Relaxed structures from a DFT study of Nb in place of Hf at the 180° domain wall on (100) in polar orthorhombic (Pca21) HfO2

They can include metastable forms and reference structures, such as a clean host or a free molecule. Learned potentials proposed many of the starting structures, and made any amorphous part.

The defect with the wall at one place (Hf63NbO128, charge +1), relaxed in r2SCAN+rVV10:
192
Lattice="5.0433 5.0175 0 -5.0433 5.0175 0 0.0001 -0.3324 41.897" pbc="T T T"
O -1.272 3.906 0.111
O 3.771 3.906 0.111
O -3.834 6.091 0.492
O 1.209 6.091 0.492
Hf -0.209 2.422 1.146
Hf -0.209 7.439 1.146
Hf -2.69 4.738 1.482
Hf 2.353 4.738 1.483
O -1.025 5.826 2.088
O 4.018 5.826 2.088
O 1.078 3.369 2.49
O 1.078 8.387 2.49
O -1.454 3.398 2.724
O -1.454 8.415 2.724
O -3.478 5.749 3.196
O 1.565 5.749 3.196
Hf -0.2 4.746 3.765
Hf -0.2 9.764 3.765
Hf 2.332 2.383 4.096
Hf 2.332 7.4 4.096
O -0.92 1.392 4.654
O -0.92 6.41 4.654
O 1.069 3.746 5.128
O 1.069 8.764 5.128
O -1.451 3.749 5.337
O 3.593 3.749 5.337
O -3.427 6.403 5.838
O 1.617 6.403 5.838
Hf -0.195 2.378 6.384
Hf -0.195 7.395 6.384
Hf -2.713 4.717 6.714
Hf 2.33 4.717 6.714
O -0.898 5.7 7.255
O 4.145 5.7 7.255
O 1.077 3.34 7.759
O 1.077 8.358 7.759
O -1.447 3.339 7.957
O -1.447 8.357 7.957
O -3.424 5.692 8.464
O 1.619 5.692 8.464
Hf -0.187 4.694 8.998
Hf -0.187 9.711 8.998
Hf 2.33 2.36 9.331
Hf 2.33 7.378 9.331
O -0.91 1.352 9.88
O -0.91 6.37 9.88
O 1.069 3.71 10.381
O 1.069 8.727 10.381
O -1.448 3.707 10.592
O 3.596 3.706 10.592
O -3.436 6.362 11.065
O 1.607 6.362 11.064
Hf -0.191 2.321 11.617
Hf -0.191 7.339 11.617
Hf -2.723 4.687 11.948
Hf 2.32 4.687 11.948
O -0.952 5.683 12.531
O 4.091 5.683 12.532
O 1.076 3.314 12.989
O 1.076 8.332 12.989
O -1.443 3.292 13.227
O -1.443 8.31 13.228
O -3.547 5.731 13.631
O 1.496 5.731 13.631
Hf -0.161 4.639 14.235
Hf -0.161 9.657 14.235
Hf 2.326 2.312 14.564
Hf 2.326 7.33 14.564
O -1.318 5.963 15.241
O 3.725 5.964 15.241
O -3.801 3.769 15.605
O 1.242 3.768 15.603
O -1.256 3.498 15.843
O -1.256 8.516 15.844
O 1.309 1.309 16.223
O 1.308 6.327 16.223
Hf -2.341 4.958 16.848
Hf 2.701 4.958 16.849
Hf 0.141 2.633 17.179
Hf 0.141 7.652 17.179
O -1.507 1.53 17.831
O -1.506 6.548 17.831
O -3.615 3.973 18.224
O 1.428 3.972 18.221
O -1.091 3.957 18.456
O 3.952 3.956 18.46
O 0.933 1.588 18.933
O 0.934 6.607 18.933
Hf -2.335 2.577 19.464
Hf 2.707 2.576 19.464
Hf -4.866 4.941 19.798
Hf 0.177 4.945 19.796
O -1.623 5.924 20.393
O 3.422 5.925 20.395
O -3.608 3.56 20.867
O 1.435 3.564 20.857
O -1.084 3.549 21.058
O -1.082 8.569 21.07
O 0.891 0.884 21.584
O 0.887 5.907 21.586
Hf -2.341 4.908 22.081
Hf 2.701 4.909 22.085
Hf 0.179 2.578 22.404
Hf 0.179 7.599 22.424
O -1.632 1.574 22.991
O -1.635 6.596 22.987
O -3.595 3.926 23.515
O 1.439 3.92 23.486
O -1.077 3.932 23.667
O 3.96 3.926 23.699
O 0.87 1.584 24.207
O 0.887 6.587 24.216
Hf -2.327 2.534 24.703
Hf 2.694 2.542 24.701
Hf -4.845 4.89 25.043
Hf 0.175 4.882 25.009
O 3.396 5.841 25.604
O -1.655 5.853 25.572
O -3.609 3.487 26.146
O 1.461 3.582 26.116
O -1.07 3.513 26.274
O -1.027 8.488 26.337
O 0.91 0.864 26.798
O 0.85 5.958 26.851
Hf -2.319 4.888 27.314
Hf 2.75 4.858 27.353
Hf 0.193 2.551 27.666
Nb 0.223 7.553 27.672
O -1.62 1.55 28.197
O -1.55 6.6 28.157
O -3.621 3.852 28.661
O 1.449 3.929 28.723
O -1.091 3.911 28.884
O 3.995 3.89 28.874
O 0.937 1.528 29.385
O 0.835 6.606 29.381
Hf -2.322 2.528 29.958
Hf 2.731 2.533 29.963
Hf -4.851 4.88 30.299
Hf 0.187 4.857 30.299
O -1.638 5.841 30.784
O 3.404 5.836 30.779
O -3.592 3.497 31.303
O 1.451 3.477 31.325
O -1.066 3.49 31.488
O -1.067 8.512 31.496
O 0.884 0.82 32.018
O 0.9 5.848 31.994
Hf -2.334 4.843 32.575
Hf 2.711 4.839 32.579
Hf 0.19 2.509 32.919
Hf 0.187 7.526 32.912
O -1.635 1.524 33.4
O -1.634 6.541 33.401
O -3.597 3.873 33.932
O 1.447 3.878 33.939
O -1.079 3.866 34.115
O 3.966 3.864 34.118
O 0.891 1.51 34.629
O 0.888 6.525 34.622
Hf -2.333 2.493 35.193
Hf 2.712 2.494 35.197
Hf -4.853 4.829 35.527
Hf 0.19 4.829 35.528
O -1.627 5.815 36.033
O 3.416 5.815 36.032
O -3.598 3.451 36.548
O 1.446 3.451 36.552
O -1.073 3.462 36.75
O -1.073 8.481 36.752
O 0.914 0.797 37.224
O 0.915 5.816 37.222
Hf -2.338 4.821 37.813
Hf 2.705 4.821 37.813
Hf 0.193 2.457 38.146
Hf 0.193 7.474 38.146
O -1.576 1.463 38.676
O -1.576 6.48 38.676
O -3.597 3.813 39.161
O 1.446 3.814 39.162
O -1.085 3.836 39.391
O 3.959 3.836 39.391
O 1.019 1.379 39.786
O 1.019 6.397 39.786
Hf -2.363 2.473 40.426
Hf 2.68 2.474 40.426
Hf -4.842 4.787 40.765
Hf 0.201 4.787 40.765
O -1.214 1.12 41.382
O -1.214 6.138 41.382
O 1.267 3.301 41.773
O 1.267 8.319 41.772

The defect with the wall at one place (Hf63NbO128, charge +1), relaxed in r2SCAN+rVV10:
192
Lattice="5.0433 5.0175 0 -5.0433 5.0175 0 0.0001 -0.3324 41.897" pbc="T T T"
O -1.275 3.887 0.128
O 3.768 3.887 0.129
O -3.839 6.077 0.506
O 1.204 6.077 0.506
Hf -0.189 2.427 1.132
Hf -0.189 7.445 1.132
Hf -2.672 4.752 1.461
Hf 2.371 4.752 1.462
O -1.026 5.857 2.117
O 4.019 5.855 2.115
O 1.084 3.413 2.506
O 1.084 8.432 2.505
O -1.44 3.429 2.741
O -1.439 8.447 2.745
O -3.466 5.797 3.217
O 1.577 5.798 3.215
Hf -0.195 4.809 3.747
Hf 4.848 4.81 3.748
Hf 2.336 2.442 4.082
Hf 2.333 7.46 4.079
O -0.913 1.461 4.676
O -0.91 6.476 4.682
O 1.078 3.823 5.146
O 1.077 8.839 5.144
O -1.448 3.839 5.345
O 3.596 3.833 5.353
O -3.422 6.496 5.868
O 1.619 6.495 5.867
Hf -0.191 2.477 6.363
Hf -0.189 7.493 6.37
Hf -2.71 4.804 6.696
Hf 2.336 4.808 6.7
O -0.909 5.819 7.292
O 4.151 5.808 7.268
O 1.068 3.459 7.785
O 1.069 8.481 7.778
O -1.45 3.444 7.958
O -1.45 8.481 7.98
O -3.41 5.806 8.497
O 1.633 5.81 8.492
Hf -0.188 4.824 8.981
Hf 4.85 4.848 8.981
Hf 2.321 2.493 9.321
Hf 2.312 7.516 9.316
O -0.942 1.492 9.898
O -0.84 6.571 9.901
O 1.09 3.876 10.393
O 1.047 8.872 10.404
O 3.619 3.817 10.62
O -1.451 3.895 10.557
O -3.427 6.532 11.082
O 1.547 6.565 11.122
Hf -0.196 2.517 11.614
Nb -0.226 7.518 11.607
Hf -2.752 4.824 11.927
Hf 2.316 4.854 11.966
O -0.852 5.922 12.428
O -0.912 0.828 12.481
O 1.024 8.454 12.943
O 1.067 3.479 13.006
O -1.438 8.468 13.133
O -1.464 3.545 13.162
O -3.396 5.806 13.679
O 1.654 5.817 13.71
Hf 4.841 4.855 14.236
Hf -0.18 4.847 14.269
Hf 2.324 2.501 14.578
Hf 2.346 7.527 14.58
O -0.868 1.553 15.068
O -0.885 6.556 15.06
O -3.965 3.89 15.584
O 1.072 3.897 15.616
O -1.446 3.887 15.787
O 3.589 3.893 15.758
O 1.638 1.543 16.297
O 1.642 6.565 16.301
Hf -0.185 2.54 16.871
Hf -0.184 7.562 16.852
Hf -2.702 4.872 17.197
Hf 2.339 4.872 17.2
O -0.878 0.834 17.681
O -0.874 5.857 17.679
O 1.08 3.507 18.228
O 1.078 8.526 18.216
O -1.44 3.517 18.401
O 3.603 3.513 18.391
O -3.397 5.87 18.915
O 1.647 5.869 18.917
Hf -0.183 4.892 19.476
Hf 4.86 4.888 19.473
Hf -2.703 2.55 19.814
Hf 2.34 2.551 19.814
O -0.874 1.576 20.305
O -0.875 6.595 20.307
O -3.958 3.936 20.836
O 1.085 3.937 20.839
O -1.439 3.927 21.021
O 3.604 3.928 21.019
O 1.636 1.58 21.532
O 1.635 6.598 21.533
Hf -0.177 2.58 22.093
Hf -0.177 7.598 22.093
Hf -2.701 4.91 22.426
Hf 2.341 4.909 22.426
O -0.892 0.893 22.937
O -0.892 5.911 22.937
O 1.081 3.553 23.454
O 1.081 8.571 23.453
O -1.436 3.564 23.658
O 3.607 3.564 23.657
O -3.423 5.925 24.128
O 1.62 5.925 24.128
Hf -0.179 4.946 24.711
Hf 4.864 4.946 24.711
Hf -2.71 2.579 25.043
Hf 2.333 2.579 25.043
O -0.938 1.589 25.59
O -0.938 6.606 25.59
O -3.955 3.957 26.059
O 1.088 3.957 26.059
O -1.432 3.974 26.297
O 3.611 3.974 26.297
O 1.504 1.534 26.69
O 1.504 6.551 26.69
Hf -0.147 2.633 27.329
Hf -0.147 7.65 27.329
Hf -2.707 4.958 27.658
Hf 2.337 4.958 27.658
O -1.312 1.308 28.3
O -1.312 6.326 28.3
O 1.251 3.501 28.672
O 1.251 8.518 28.672
O -1.249 3.769 28.915
O 3.795 3.769 28.915
O -3.729 5.963 29.28
O 1.314 5.963 29.28
Hf -2.334 2.313 29.944
Hf -2.334 7.331 29.944
Hf -4.891 4.64 30.272
Hf 0.152 4.64 30.272
O -1.5 5.737 30.893
O 3.543 5.737 30.893
O 1.434 3.294 31.288
O 1.434 8.312 31.288
O -1.085 3.317 31.531
O -1.085 8.335 31.531
O -4.097 5.685 31.986
O 0.947 5.685 31.986
Hf -2.33 4.69 32.56
Hf 2.713 4.69 32.56
Hf 0.182 2.321 32.889
Hf 0.182 7.338 32.889
O -1.61 1.34 33.461
O -1.61 6.358 33.461
O -3.607 3.705 33.922
O 1.437 3.705 33.922
O -1.081 3.709 34.143
O 3.962 3.709 34.143
O 0.908 1.351 34.633
O 0.909 6.368 34.633
Hf -2.341 2.361 35.181
Hf -2.341 7.379 35.181
Hf -4.862 4.693 35.506
Hf 0.181 4.693 35.506
O -1.612 5.706 36.069
O 3.431 5.706 36.069
O -3.603 3.347 36.555
O 1.441 3.347 36.555
O -1.085 3.348 36.776
O -1.085 8.366 36.776
O 0.91 0.696 37.241
O 0.91 5.714 37.241
Hf -2.34 4.734 37.798
Hf 2.703 4.734 37.798
Hf 0.191 2.366 38.127
Hf 0.191 7.383 38.127
O -1.576 1.369 38.716
O -1.576 6.387 38.716
O -3.608 3.737 39.167
O 1.435 3.737 39.167
O -1.089 3.761 39.41
O 3.954 3.761 39.41
O 1.018 1.32 39.81
O 1.017 6.338 39.81
Hf -2.37 2.414 40.416
Hf 2.673 2.413 40.416
Hf -4.858 4.741 40.743
Hf 0.186 4.741 40.743
O -1.212 1.089 41.422
O -1.212 6.107 41.423
O 1.27 3.285 41.784
O 1.27 8.303 41.783

The defect with the wall at one place (Hf63NbO128, charge +1), relaxed in r2SCAN+rVV10:
192
Lattice="5.0433 5.0175 0 -5.0433 5.0175 0 0.0001 -0.3324 41.897" pbc="T T T"
O -1.273 3.902 0.116
O 3.77 3.902 0.116
O -3.835 6.085 0.5
O 1.208 6.085 0.5
Hf -0.208 2.417 1.141
Hf -0.208 7.435 1.141
Hf -2.688 4.733 1.478
Hf 2.355 4.733 1.478
O -1.024 5.822 2.097
O 4.019 5.823 2.097
O 1.079 3.366 2.496
O 1.079 8.384 2.496
O -1.452 3.393 2.728
O -1.452 8.41 2.728
O -3.475 5.743 3.204
O 1.568 5.743 3.204
Hf -0.198 4.744 3.759
Hf -0.198 9.761 3.76
Hf 2.333 2.38 4.09
Hf 2.334 7.398 4.09
O -0.919 1.388 4.662
O -0.919 6.405 4.662
O 1.071 3.742 5.133
O 1.07 8.759 5.133
O -1.449 3.747 5.341
O 3.594 3.747 5.341
O -3.424 6.401 5.846
O 1.619 6.402 5.846
Hf -0.193 2.374 6.378
Hf -0.193 7.391 6.377
Hf -2.712 4.713 6.708
Hf 2.331 4.713 6.708
O -0.897 5.697 7.262
O 4.147 5.697 7.262
O 1.079 3.338 7.764
O 1.079 8.355 7.764
O -1.446 3.334 7.961
O -1.446 8.352 7.961
O -3.422 5.687 8.472
O 1.622 5.687 8.472
Hf -0.186 4.692 8.992
Hf -0.186 9.71 8.991
Hf 2.331 2.359 9.324
Hf 2.331 7.376 9.324
O -0.91 1.348 9.887
O -0.909 6.366 9.887
O 1.07 3.706 10.384
O 1.069 8.723 10.386
O -1.447 3.705 10.594
O 3.597 3.704 10.596
O -3.434 6.36 11.071
O 1.609 6.361 11.072
Hf -0.19 2.318 11.61
Hf -0.189 7.336 11.612
Hf -2.724 4.683 11.941
Hf 2.321 4.684 11.941
O -0.952 5.681 12.538
O 4.093 5.681 12.54
O 1.078 3.312 12.991
O 1.076 8.33 12.997
O -1.443 3.287 13.229
O -1.44 8.307 13.233
O -3.544 5.726 13.639
O 1.499 5.727 13.639
Hf -0.161 4.638 14.226
Hf -0.16 9.658 14.232
Hf 2.329 2.311 14.556
Hf 2.325 7.329 14.56
O -1.314 5.962 15.247
O 3.728 5.965 15.251
O -3.8 3.766 15.615
O 1.245 3.765 15.602
O -1.257 3.496 15.842
O -1.253 8.515 15.856
O 1.313 1.305 16.227
O 1.31 6.327 16.236
Hf -2.338 4.958 16.841
Hf 2.701 4.956 16.847
Hf 0.14 2.63 17.161
Hf 0.144 7.655 17.184
O -1.502 1.522 17.843
O -1.501 6.543 17.839
O -3.608 3.973 18.242
O 1.426 3.965 18.213
O -1.085 3.95 18.45
O 3.951 3.944 18.486
O 0.93 1.595 18.932
O 0.945 6.601 18.946
Hf -2.321 2.56 19.47
Hf 2.696 2.567 19.467
Hf -4.85 4.944 19.802
Hf 0.168 4.936 19.767
O -1.63 5.907 20.372
O 3.419 5.894 20.402
O -3.612 3.539 20.887
O 1.459 3.633 20.859
O -1.071 3.555 21.048
O -1.029 8.53 21.116
O 0.924 0.918 21.549
O 0.864 6.009 21.608
Hf -2.321 4.924 22.084
Hf 2.746 4.896 22.125
Hf 0.186 2.588 22.432
Nb 0.214 7.59 22.436
O -1.546 6.633 22.935
O -1.613 1.582 22.976
O -3.631 3.882 23.418
O 1.439 3.959 23.484
O 3.985 3.927 23.649
O -1.1 3.948 23.656
O 0.938 1.556 24.148
O 0.836 6.637 24.148
Hf -2.329 2.562 24.728
Hf 2.725 2.567 24.734
Hf -4.859 4.918 25.069
Hf 0.18 4.895 25.068
O -1.643 5.876 25.555
O 3.398 5.872 25.552
O -3.6 3.535 26.07
O 1.444 3.514 26.092
O -1.073 3.524 26.258
O -1.074 8.546 26.266
O 0.876 0.858 26.789
O 0.892 5.885 26.766
Hf -2.34 4.878 27.345
Hf 2.706 4.875 27.35
Hf 0.183 2.548 27.69
Hf 0.18 7.563 27.683
O -1.646 1.563 28.167
O -1.644 6.58 28.167
O -3.602 3.908 28.704
O 1.442 3.914 28.712
O -1.082 3.905 28.88
O 3.962 3.902 28.883
O 0.876 1.549 29.406
O 0.873 6.564 29.4
Hf -2.339 2.527 29.959
Hf 2.707 2.528 29.962
Hf -4.862 4.866 30.301
Hf 0.182 4.865 30.302
O -1.65 5.838 30.79
O 3.393 5.838 30.789
O -3.604 3.48 31.324
O 1.439 3.479 31.327
O -1.079 3.487 31.5
O -1.078 8.505 31.501
O 0.88 0.815 32.025
O 0.881 5.834 32.023
Hf -2.342 4.838 32.575
Hf 2.701 4.839 32.576
Hf 0.179 2.506 32.915
Hf 0.179 7.524 32.915
O -1.642 1.518 33.411
O -1.642 6.535 33.412
O -3.603 3.869 33.944
O 1.441 3.87 33.945
O -1.085 3.862 34.126
O 3.959 3.861 34.126
O 0.882 1.507 34.638
O 0.882 6.524 34.637
Hf -2.339 2.488 35.193
Hf 2.704 2.488 35.193
Hf -4.858 4.824 35.525
Hf 0.186 4.824 35.525
O -1.632 5.812 36.043
O 3.412 5.812 36.043
O -3.601 3.448 36.558
O 1.442 3.449 36.558
O -1.077 3.457 36.759
O -1.077 8.475 36.759
O 0.909 0.792 37.233
O 0.91 5.809 37.233
Hf -2.341 4.818 37.81
Hf 2.702 4.818 37.81
Hf 0.191 2.454 38.142
Hf 0.191 7.472 38.142
O -1.578 1.457 38.687
O -1.578 6.475 38.687
O -3.599 3.808 39.168
O 1.444 3.808 39.168
O -1.087 3.833 39.398
O 3.957 3.833 39.398
O 1.016 1.377 39.796
O 1.016 6.394 39.796
Hf -2.364 2.467 40.422
Hf 2.679 2.467 40.423
Hf -4.843 4.782 40.761
Hf 0.2 4.782 40.761
O -1.215 1.115 41.392
O -1.215 6.132 41.392
O 1.266 3.298 41.779
O 1.266 8.315 41.779

The defect with the wall at one place (Hf63NbO128, charge +1), relaxed in r2SCAN+rVV10:
192
Lattice="5.0433 5.0175 0 -5.0433 5.0175 0 0.0001 -0.3324 41.897" pbc="T T T"
O -1.276 3.897 0.118
O 3.768 3.897 0.118
O -3.838 6.09 0.488
O 1.206 6.09 0.488
Hf -0.192 2.439 1.144
Hf -0.192 7.456 1.144
Hf -2.676 4.764 1.474
Hf 2.367 4.764 1.474
O -1.021 5.859 2.097
O 4.022 5.859 2.097
O 1.085 3.418 2.495
O 1.085 8.435 2.495
O -1.44 3.438 2.732
O -1.44 8.455 2.732
O -3.466 5.804 3.198
O 1.577 5.804 3.198
Hf -0.194 4.811 3.76
Hf 4.849 4.811 3.76
Hf 2.338 2.445 4.091
Hf 2.338 7.463 4.091
O -0.906 1.467 4.661
O -0.906 6.484 4.661
O 1.081 3.827 5.133
O 1.081 8.845 5.133
O -1.444 3.835 5.339
O 3.599 3.835 5.339
O -3.419 6.494 5.849
O 1.625 6.494 5.849
Hf -0.183 2.48 6.377
Hf -0.183 7.497 6.377
Hf -2.701 4.811 6.709
Hf 2.342 4.811 6.709
O -0.89 5.808 7.258
O 4.154 5.808 7.258
O 1.082 3.458 7.768
O 1.082 8.476 7.769
O -1.438 3.454 7.957
O -1.438 8.471 7.958
O -3.403 5.813 8.478
O 1.641 5.812 8.478
Hf -0.182 4.835 8.989
Hf 4.861 4.835 8.989
Hf 2.338 2.493 9.327
Hf 2.338 7.51 9.327
O -0.883 1.51 9.877
O -0.882 6.528 9.877
O -3.961 3.868 10.39
O 1.083 3.869 10.389
O -1.44 3.872 10.578
O 3.603 3.871 10.58
O -3.41 6.538 11.096
O 1.633 6.538 11.097
Hf -0.18 2.512 11.606
Hf -0.18 7.529 11.606
Hf -2.708 4.843 11.939
Hf 2.336 4.843 11.94
O -0.9 0.835 12.507
O -0.902 5.854 12.507
O 1.075 3.495 13.007
O 1.074 8.512 13.008
O -1.442 3.493 13.213
O 3.603 3.497 13.216
O -3.427 5.855 13.693
O 1.615 5.855 13.695
Hf -0.186 4.882 14.226
Hf 4.86 4.881 14.226
Hf 2.327 2.517 14.556
Hf 2.322 7.535 14.557
O -0.952 1.512 15.161
O -0.944 6.536 15.162
O -3.965 3.883 15.618
O 1.081 3.885 15.613
O -1.438 3.908 15.844
O 3.607 3.908 15.861
O 1.504 1.47 16.25
O 1.504 6.489 16.267
Hf -0.158 2.551 16.836
Hf -0.157 7.572 16.855
Hf -2.715 4.885 17.167
Hf 2.332 4.884 17.174
O -1.312 1.228 17.873
O -1.317 6.246 17.869
O 1.242 3.434 18.219
O 1.253 8.452 18.238
O -1.249 3.692 18.45
O 3.789 3.687 18.489
O -3.748 5.9 18.824
O 1.311 5.895 18.863
Hf -2.326 2.23 19.465
Hf -2.359 7.252 19.466
Hf 0.125 4.563 19.757
Hf 0.156 9.584 19.796
O -1.517 5.654 20.425
O 3.528 5.639 20.458
O 1.461 3.311 20.841
O 1.431 8.235 20.86
O -1.076 3.247 21.057
O -1.032 8.229 21.129
O -4.07 5.656 21.506
O 0.911 5.719 21.593
Hf -2.312 4.643 22.076
Hf 2.753 4.616 22.122
Hf 0.191 2.274 22.427
Nb 0.219 7.274 22.433
O -1.523 6.339 22.956
O 3.448 6.305 23.002
O -3.634 3.596 23.391
O 1.434 3.675 23.469
O -1.099 3.673 23.656
O -1.059 8.671 23.654
O 0.96 1.273 24.133
O 0.854 6.359 24.143
Hf -2.332 2.313 24.728
Hf -2.321 7.337 24.736
Hf 0.173 4.635 25.064
Hf -4.87 4.662 25.065
O -1.633 5.637 25.56
O 3.405 5.634 25.561
O 1.44 3.279 26.087
O 1.439 8.319 26.061
O -1.082 3.288 26.26
O -1.083 8.312 26.27
O -4.173 5.651 26.782
O 0.886 5.656 26.762
Hf -2.342 4.666 27.342
Hf 2.704 4.662 27.35
Hf 0.179 2.326 27.688
Hf 0.177 7.341 27.68
O -1.651 6.371 28.169
O 3.391 6.371 28.171
O -3.61 3.706 28.697
O 1.433 3.712 28.707
O -1.085 3.705 28.878
O -1.083 8.719 28.882
O 0.877 1.354 29.405
O 0.874 6.37 29.399
Hf -2.347 2.351 29.958
Hf -2.345 7.369 29.962
Hf -4.871 4.682 30.299
Hf 0.173 4.681 30.3
O -1.652 5.667 30.788
O 3.391 5.667 30.787
O 1.434 3.316 31.326
O 1.434 8.335 31.322
O -1.09 3.323 31.5
O -1.089 8.342 31.502
O 0.868 0.659 32.022
O 0.869 5.678 32.02
Hf -2.346 4.697 32.574
Hf 2.697 4.698 32.575
Hf 0.174 2.358 32.913
Hf 0.174 7.375 32.913
O -1.653 1.383 33.412
O -1.653 6.4 33.412
O -3.613 3.741 33.94
O 1.43 3.742 33.941
O -1.089 3.734 34.124
O 3.954 3.734 34.124
O 0.88 1.386 34.637
O 0.88 6.403 34.636
Hf -2.35 2.383 35.192
Hf -2.35 7.401 35.192
Hf -4.868 4.714 35.525
Hf 0.175 4.713 35.525
O -1.635 5.714 36.042
O 3.409 5.714 36.042
O -3.607 3.357 36.557
O 1.436 3.357 36.557
O -1.09 3.366 36.76
O -1.089 8.384 36.761
O 0.897 0.709 37.232
O 0.897 5.726 37.232
Hf -2.346 4.747 37.81
Hf 2.697 4.747 37.81
Hf 0.186 2.381 38.142
Hf 0.186 7.399 38.142
O -1.587 1.39 38.694
O -1.587 6.407 38.693
O -3.612 3.756 39.163
O 1.432 3.756 39.163
O -1.093 3.775 39.399
O 3.95 3.775 39.399
O 1.014 1.334 39.795
O 1.013 6.351 39.795
Hf -2.376 2.43 40.427
Hf 2.667 2.43 40.427
Hf -4.86 4.755 40.757
Hf 0.184 4.755 40.757
O -1.213 1.104 41.403
O -1.213 6.122 41.403
O 1.268 3.296 41.776
O 1.268 8.313 41.776

The defect with the wall at one place (Hf63NbO128, charge +1), relaxed in r2SCAN+rVV10:
192
Lattice="5.0433 5.0175 0 -5.0433 5.0175 0 0.0001 -0.3324 41.897" pbc="T T T"
O -1.273 3.9 0.115
O 3.77 3.9 0.115
O -3.835 6.084 0.5
O 1.208 6.084 0.5
Hf -0.209 2.416 1.14
Hf -0.209 7.433 1.14
Hf -2.688 4.731 1.478
Hf 2.355 4.731 1.478
O -1.024 5.82 2.096
O 4.019 5.82 2.096
O 1.079 3.364 2.496
O 1.078 8.381 2.496
O -1.453 3.39 2.726
O -1.453 8.407 2.726
O -3.474 5.74 3.205
O 1.569 5.74 3.205
Hf -0.199 4.741 3.758
Hf -0.199 9.759 3.758
Hf 2.334 2.378 4.09
Hf 2.334 7.396 4.09
O -0.917 1.388 4.659
O -0.917 6.405 4.659
O 1.07 3.74 5.135
O 1.07 8.757 5.135
O -1.449 3.747 5.337
O 3.594 3.747 5.337
O -3.42 6.401 5.849
O 1.623 6.401 5.849
Hf -0.193 2.372 6.376
Hf -0.193 7.389 6.376
Hf -2.712 4.708 6.707
Hf 2.332 4.708 6.707
O -0.889 5.689 7.255
O 4.154 5.689 7.255
O 1.078 3.333 7.767
O 1.078 8.351 7.767
O -1.448 3.327 7.951
O -1.448 8.345 7.951
O -3.41 5.679 8.48
O 1.633 5.679 8.48
Hf -0.186 4.689 8.986
Hf -0.186 9.706 8.986
Hf 2.335 2.356 9.325
Hf 2.335 7.373 9.324
O -0.889 1.36 9.869
O -0.889 6.378 9.869
O 1.072 3.708 10.392
O 1.072 8.726 10.391
O -1.445 3.713 10.57
O 3.598 3.712 10.572
O -3.403 6.373 11.1
O 1.639 6.373 11.1
Hf -0.189 2.329 11.6
Hf -0.189 7.346 11.6
Hf -2.713 4.669 11.938
Hf 2.33 4.669 11.939
O 4.158 5.65 12.492
O -0.887 5.65 12.492
O 1.076 3.291 13.009
O 1.075 8.309 13.007
O -1.448 3.286 13.191
O -1.447 8.307 13.195
O -3.415 5.637 13.716
O 1.627 5.636 13.716
Hf -0.188 4.647 14.217
Hf -0.186 9.663 14.217
Hf 2.326 7.334 14.549
Hf 2.329 2.318 14.552
O -0.911 1.301 15.123
O -0.905 6.324 15.122
O 1.066 3.663 15.627
O 1.064 8.675 15.623
O -1.451 3.66 15.822
O 3.592 3.658 15.841
O -3.437 6.318 16.306
O 1.613 6.319 16.317
Hf -0.193 2.271 16.83
Hf -0.191 7.284 16.844
Hf -2.729 4.638 17.159
Hf 2.319 4.64 17.176
O -0.956 5.626 17.766
O 4.087 5.638 17.781
O 1.075 3.266 18.232
O 1.073 8.293 18.232
O -1.449 3.23 18.451
O -1.441 8.265 18.487
O -3.554 5.685 18.866
O 1.475 5.701 18.888
Hf -0.16 4.579 19.451
Hf -0.156 9.617 19.463
Hf 2.32 2.259 19.788
Hf 2.336 7.295 19.772
O -1.338 5.894 20.445
O 3.665 5.872 20.473
O -3.79 3.704 20.856
O 1.287 3.751 20.851
O -1.234 3.442 21.057
O -1.18 8.435 21.131
O 1.309 1.265 21.442
O 1.251 6.318 21.536
Hf -2.303 4.93 22.065
Hf 2.745 4.896 22.118
Hf 0.169 2.607 22.431
Nb 0.194 7.615 22.433
O -1.498 1.504 23.043
O -1.409 6.559 22.992
O -3.638 3.9 23.381
O 1.434 3.962 23.467
O -1.105 3.943 23.662
O 3.98 3.914 23.664
O 0.996 1.532 24.111
O 0.903 6.621 24.125
Hf -2.319 2.553 24.724
Hf 2.732 2.563 24.738
Hf -4.858 4.935 25.062
Hf 0.185 4.912 25.061
O -1.615 5.893 25.575
O 3.425 5.889 25.583
O -3.595 3.549 26.049
O 1.45 3.524 26.077
O -1.066 3.532 26.261
O -1.068 8.554 26.273
O 0.896 0.874 26.775
O 0.909 5.895 26.758
Hf -2.334 4.879 27.343
Hf 2.712 4.877 27.353
Hf 0.184 2.55 27.687
Hf 0.182 7.564 27.679
O -1.634 1.561 28.176
O -1.634 6.577 28.173
O -3.601 3.907 28.695
O 1.442 3.912 28.706
O -1.081 3.906 28.882
O 3.964 3.902 28.886
O 0.882 1.546 29.401
O 0.88 6.562 29.397
Hf -2.336 2.528 29.959
Hf 2.709 2.527 29.962
Hf -4.86 4.868 30.299
Hf 0.183 4.867 30.3
O -1.645 5.84 30.792
O 3.398 5.84 30.791
O -3.604 3.483 31.32
O 1.44 3.482 31.324
O -1.078 3.488 31.5
O -1.078 8.506 31.502
O 0.882 0.818 32.023
O 0.884 5.837 32.022
Hf -2.341 4.839 32.575
Hf 2.703 4.839 32.575
Hf 0.18 2.506 32.914
Hf 0.18 7.524 32.914
O -1.64 1.518 33.412
O -1.64 6.535 33.412
O -3.602 3.869 33.942
O 1.441 3.87 33.943
O -1.084 3.862 34.125
O 3.959 3.862 34.126
O 0.883 1.507 34.637
O 0.883 6.524 34.637
Hf -2.338 2.488 35.192
Hf 2.705 2.488 35.193
Hf -4.857 4.824 35.524
Hf 0.186 4.824 35.524
O -1.631 5.812 36.043
O 3.412 5.812 36.043
O -3.601 3.449 36.557
O 1.442 3.448 36.557
O -1.077 3.457 36.759
O -1.077 8.475 36.759
O 0.91 0.792 37.233
O 0.91 5.809 37.233
Hf -2.341 4.817 37.81
Hf 2.702 4.817 37.81
Hf 0.191 2.454 38.142
Hf 0.191 7.471 38.142
O -1.577 1.456 38.686
O -1.577 6.474 38.686
O -3.599 3.807 39.168
O 1.444 3.807 39.168
O -1.087 3.832 39.398
O 3.957 3.832 39.398
O 1.016 1.376 39.796
O 1.016 6.393 39.796
Hf -2.364 2.466 40.422
Hf 2.68 2.466 40.422
Hf -4.843 4.781 40.76
Hf 0.2 4.781 40.76
O -1.216 1.113 41.391
O -1.216 6.131 41.391
O 1.266 3.296 41.779
O 1.266 8.313 41.779
